Relaxed structures: Ti5Ge3 on InAs(001)

The contact is strained to fit the semiconductor's face, in one or more orientations, and the learned potential PET-MAD chose the terminations. DFT then relaxed each cell, with the semiconductor's middle held.

A periodic cell with two interfaces (As54Ge25In49Ti60), relaxed in r2SCAN:
188
Lattice="8.6379 0 0 0 12.9569 0 0.8669 -4.417 37.5428" pbc="T T T"
In 2.16 2.159 0.763
In 6.478 2.159 0.763
In 2.16 6.478 0.763
In 6.478 6.478 0.763
In 2.16 10.797 0.763
In 6.478 10.797 0.763
As 2.159 0 2.291
As 6.478 0 2.291
As 2.159 4.319 2.291
As 6.478 4.319 2.291
As 2.159 8.638 2.291
As 6.478 8.638 2.291
In 4.319 0 3.817
In 8.638 0 3.817
In 4.319 4.319 3.817
In 8.638 4.319 3.817
In 4.319 8.638 3.817
In 8.638 8.638 3.817
As 4.319 2.159 5.344
As 8.638 2.159 5.344
As 4.319 6.478 5.344
As 8.638 6.478 5.344
As 4.319 10.797 5.344
As 8.638 10.797 5.344
In 2.159 2.163 6.882
In 6.478 2.163 6.901
In 2.16 6.503 6.905
In 6.443 6.454 6.866
In 2.157 10.779 6.904
In 6.513 10.83 6.866
As 2.593 0.01 8.396
As 6.949 0.019 8.404
As 1.715 4.316 8.396
As 5.998 4.307 8.401
As 6.47 8.643 8.351
As 2.154 8.642 8.516
In 8.059 4.955 9.848
In 4.883 -0.616 9.853
In 8.552 8.147 9.946
In 4.389 9.146 9.949
In 3.767 4.444 10.048
In 0.541 -0.11 10.051
As 8.275 2.016 11.938
As 4.66 2.323 11.941
As 5.424 6.284 11.932
As 7.514 11.017 11.936
As 1.869 6.7 12.051
As 2.432 10.598 12.055
Ti 6.469 8.651 12.186
Ti 7.963 6.482 12.274
Ti 4.976 10.817 12.28
Ti 3.507 -0.012 12.368
Ti 2.148 2.165 12.389
Ti 0.796 4.35 12.36
Ti 6.396 0.463 12.705
Ti 6.54 3.88 12.695
Ti 3.616 8.229 12.811
Ti 0.683 9.069 12.807
Ti 0.665 -0.443 12.905
Ti 3.635 4.785 12.9
Ge 4.952 -0.637 14.506
Ge 7.989 4.975 14.493
Ge 7.785 7.999 14.493
Ge 5.148 9.303 14.498
Ge 2.236 0.68 14.565
Ti 4.474 2.177 14.566
Ti 8.464 2.158 14.564
Ge 2.065 3.653 14.557
Ti 5.583 6.441 14.557
Ti 1.578 6.505 14.613
Ti 2.721 10.792 14.618
Ti 7.354 10.857 14.564
Ti 6.469 0.492 16.225
Ti 6.472 3.843 16.206
Ti 3.576 4.816 16.237
Ti 3.6 8.17 16.214
Ti 0.696 9.131 16.206
Ti 0.726 -0.482 16.252
Ti 3.6 0.002 16.715
Ti 0.705 4.336 16.701
Ti 7.905 6.492 16.714
Ti 6.463 8.649 16.692
Ti 5.027 10.808 16.733
Ti 2.155 2.165 16.764
Ge 7.538 -1.926 17.163
Ge 8.28 1.945 17.16
Ge 4.673 2.391 17.16
Ge 5.391 6.264 17.152
Ge 1.779 6.726 17.171
Ge 2.513 10.572 17.178
Ge 5.409 -0.222 18.618
Ge 1.79 0.23 18.611
Ge 2.517 4.106 18.584
Ge 7.53 4.556 18.579
Ge 8.279 8.43 18.577
Ge 4.655 8.879 18.597
Ti 5.026 4.32 19.042
Ti 2.144 8.648 19.045
Ti 0.705 -2.148 19.072
Ti 7.919 0.017 19.054
Ti 6.492 2.167 19.076
Ti 3.575 6.492 19.072
Ti 3.586 -1.67 19.541
Ti 3.609 1.674 19.529
Ti 0.709 2.662 19.543
Ti 0.705 5.995 19.522
Ti 6.457 7 19.498
Ti 6.474 10.323 19.544
Ti 2.712 4.298 21.122
Ti 7.36 4.377 21.139
Ti 8.455 8.623 21.148
Ti 1.593 0.049 21.176
Ti 5.618 -0.026 21.209
Ge 5.135 2.753 21.236
Ge 4.975 5.897 21.206
Ti 4.441 8.672 21.173
Ge 8.007 -1.506 21.268
Ge 7.878 1.546 21.323
Ge 2.154 7.122 21.285
Ge 2.042 10.161 21.251
Ti 6.498 -2.596 23.018
Ti 3.58 -1.693 22.96
Ti 3.629 1.769 23.09
Ti 6.436 6.907 23.123
Ti 5.023 4.336 23.272
Ti 0.664 2.484 23.395
Ti 0.791 6.13 23.425
Ti 3.604 6.53 23.379
Ti 0.726 -2.157 23.528
Ti 7.903 -0.042 23.519
Ti 6.418 2.106 23.49
Ti 2.154 8.686 23.466
As 1.817 0.147 23.74
As 2.522 4.133 23.663
Ge 7.552 4.463 23.722
As 8.27 8.475 23.725
As 5.376 -0.237 23.833
As 4.656 8.903 23.777
As 5.166 5.924 25.287
In 4.968 3.087 25.8
In 2.362 -2.327 25.934
In 7.846 -2.143 25.965
In 2.399 6.494 26.047
In 7.781 1.991 26.056
In 7.889 6.321 26.113
In 2.066 2.002 26.168
As 2.944 -0.18 27.494
As 7.389 8.607 27.492
As 7.355 -0.119 27.641
As 3.011 4.257 27.58
As 2.952 8.596 27.595
As 7.429 4.173 27.688
In 5.201 8.571 29.014
In 5.126 -0.104 29.062
In 0.826 8.562 29.142
In 0.871 -0.189 29.154
In 5.212 4.258 29.185
In 0.897 4.147 29.259
As 5.179 -2.256 30.633
As 5.171 2.046 30.647
As 5.189 6.448 30.648
As 0.863 -2.293 30.723
As 0.877 1.97 30.704
As 0.875 6.384 30.674
In 3.026 -2.258 32.198
In 7.345 -2.258 32.198
In 3.026 2.061 32.198
In 7.345 2.061 32.198
In 3.026 6.38 32.198
In 7.345 6.38 32.198
As 3.026 -0.098 33.725
As 7.345 -0.098 33.725
As 3.026 4.221 33.725
As 7.345 4.221 33.725
As 3.026 8.54 33.725
As 7.345 8.54 33.725
In 0.867 -0.098 35.252
In 5.186 -0.098 35.252
In 0.867 4.221 35.252
In 5.186 4.221 35.252
In 0.867 8.54 35.252
In 5.186 8.54 35.252
As 0.867 -2.258 36.779
As 5.186 -2.258 36.779
As 0.867 2.061 36.779
As 5.186 2.061 36.779
As 0.867 6.38 36.779
As 5.186 6.38 36.779

A periodic cell with two interfaces (As45Ge24In41Ti49), relaxed in r2SCAN:
159
Lattice="4.319 8.6379 0 -8.6379 4.319 0 -2.2305 2.831 39.0427" pbc="T T T"
In -2.159 2.159 0.763
In -6.478 6.478 0.763
In -2.159 6.478 0.763
In 2.16 6.478 0.763
In -2.159 10.797 0.763
As -6.478 4.319 2.291
As -2.159 4.319 2.291
As -6.478 8.638 2.291
As -2.16 8.638 2.291
As 2.159 8.638 2.291
In -4.319 4.319 3.817
In 0 4.319 3.817
In -4.319 8.638 3.817
In 0 8.638 3.817
In -4.319 12.957 3.817
As 0 2.159 5.344
As -4.319 6.478 5.344
As 0 6.478 5.344
As -4.319 10.797 5.344
As 0 10.797 5.344
In -6.442 6.36 6.849
In -2.203 2.102 6.878
In -2.163 6.463 6.856
In 2.155 6.68 6.855
In -2.15 10.794 6.929
As -6.436 8.691 8.091
As -2.252 4.299 8.343
As -6.363 4.292 8.542
As -2.024 8.547 8.503
As 2.148 8.709 8.566
In 0.069 3.836 9.503
In -4.369 8.975 9.653
In -8.497 4.963 10.037
In -4.201 4.406 10.229
In 0.01 8.751 10.381
As -5.262 11.047 11.031
Ti -2.972 6.899 11.391
As -0.567 5.749 11.548
As -2.121 2.082 11.782
As -5.741 7.6 11.751
Ti 0.301 2.882 12.129
As -2.358 11.481 12.353
Ti -6.864 10.172 12.732
Ti -2.519 4.49 12.79
Ti -5.631 5.156 12.83
Ti -3.727 9.312 12.758
Ti -4.664 12.694 12.846
Ti -0.144 10.342 12.85
Ti -0.985 7.213 13.746
Ge -3.591 6.695 13.921
Ge 1.445 8.277 13.918
Ti -1.758 2.238 14.313
Ge -0.101 4.443 14.29
Ti -6.08 8.008 14.286
Ge -7.723 5.771 14.401
Ge -4.18 3.576 14.664
Ge -4.954 10.524 14.685
Ti -2.488 11.639 14.989
Ti -5.384 5.83 15.749
Ti -2.141 5.064 15.779
Ti 1.158 6.169 15.78
Ti -3.279 8.438 15.795
Ti 0.09 9.521 15.76
Ti -5.3 13.052 15.787
Ti -8.228 7.245 16.648
Ge -2.186 2.374 16.892
Ge -5.808 8.353 16.888
Ge -7.292 4.504 17.215
Ti -4.631 3.714 17.259
Ge -1.967 10.136 17.302
Ti -4.631 10.904 17.251
Ge -3.482 6.275 17.628
Ge 1.539 7.924 17.644
Ti -1.067 7.399 17.892
Ti -1.845 4.171 18.736
Ti -5.994 6.195 18.731
Ti -3.865 8.799 18.738
Ti 0.338 10.192 18.739
Ti -5.041 13.725 18.729
Ti -7.136 9.58 18.751
Ti -2.471 11.605 19.616
Ge -4.359 4.078 19.848
Ge -5.083 11.052 19.834
Ti -3.211 6.638 20.22
Ti 1.106 8.096 20.23
Ge -1.556 8.874 20.199
Ge -0.557 5.867 20.258
Ge -2.056 2.01 20.58
Ge -5.667 7.979 20.586
Ti -8.278 7.453 20.817
Ti -2.448 4.528 21.73
Ti -5.705 5.3 21.685
Ti -3.641 9.449 21.703
Ti -6.887 10.236 21.705
Ti -0.246 10.59 21.714
Ti -4.686 12.835 21.664
Ti -1.025 7.374 22.515
Ge -3.654 6.76 22.818
Ge 1.435 8.453 22.792
Ge -0.133 4.576 23.123
Ge -7.748 5.946 23.137
Ti -1.744 2.357 23.162
Ti -6.112 8.13 23.173
Ge -4.97 10.733 23.525
Ge -4.227 3.681 23.621
Ti -2.536 11.828 23.584
Ti -3.523 8.644 24.586
Ti -5.352 5.937 24.685
Ti -7.432 10.576 24.704
Ti -5.249 13.153 24.684
Ti -2.184 5.164 24.79
Ti 0.275 9.605 24.773
As -1.226 7.53 25.11
Ti -8.264 7.334 25.383
As -2.107 2.472 25.687
As -5.933 8.344 25.754
As -2.878 13.3 25.801
In -2.045 10.526 26.141
As -6.826 12.316 26.474
In -3.817 5.148 27.234
In -0.633 5.265 27.273
In -4.101 9.215 27.648
In -4.674 13.46 27.826
In -0.057 9.395 27.859
As -8.711 7.237 28.864
As -4.35 7.047 29.099
As 0.018 11.722 29.082
As -0.199 7.103 29.194
As -4.417 11.308 29.275
In -6.589 7.139 30.508
In -2.166 2.868 30.592
In -2.304 7.144 30.746
In -6.642 11.41 30.704
In -2.141 11.524 30.65
As -6.548 13.645 32.139
As -6.559 5.043 32.155
As -2.218 4.965 32.21
As -6.565 9.232 32.168
As -2.222 9.351 32.183
In -4.39 4.99 33.698
In -8.709 9.309 33.698
In -4.39 9.309 33.698
In -0.071 9.309 33.698
In -4.39 13.628 33.698
As -8.709 7.15 35.225
As -4.39 7.15 35.225
As -0.071 7.15 35.225
As -4.39 11.469 35.225
As -0.071 11.469 35.225
In -2.231 2.831 36.752
In -6.55 7.15 36.752
In -2.231 7.15 36.752
In -6.55 11.469 36.752
In -2.231 11.469 36.752
As -6.55 4.99 38.279
As -2.231 4.99 38.279
As -6.55 9.309 38.279
As -2.231 9.309 38.279
As -6.55 13.628 38.279
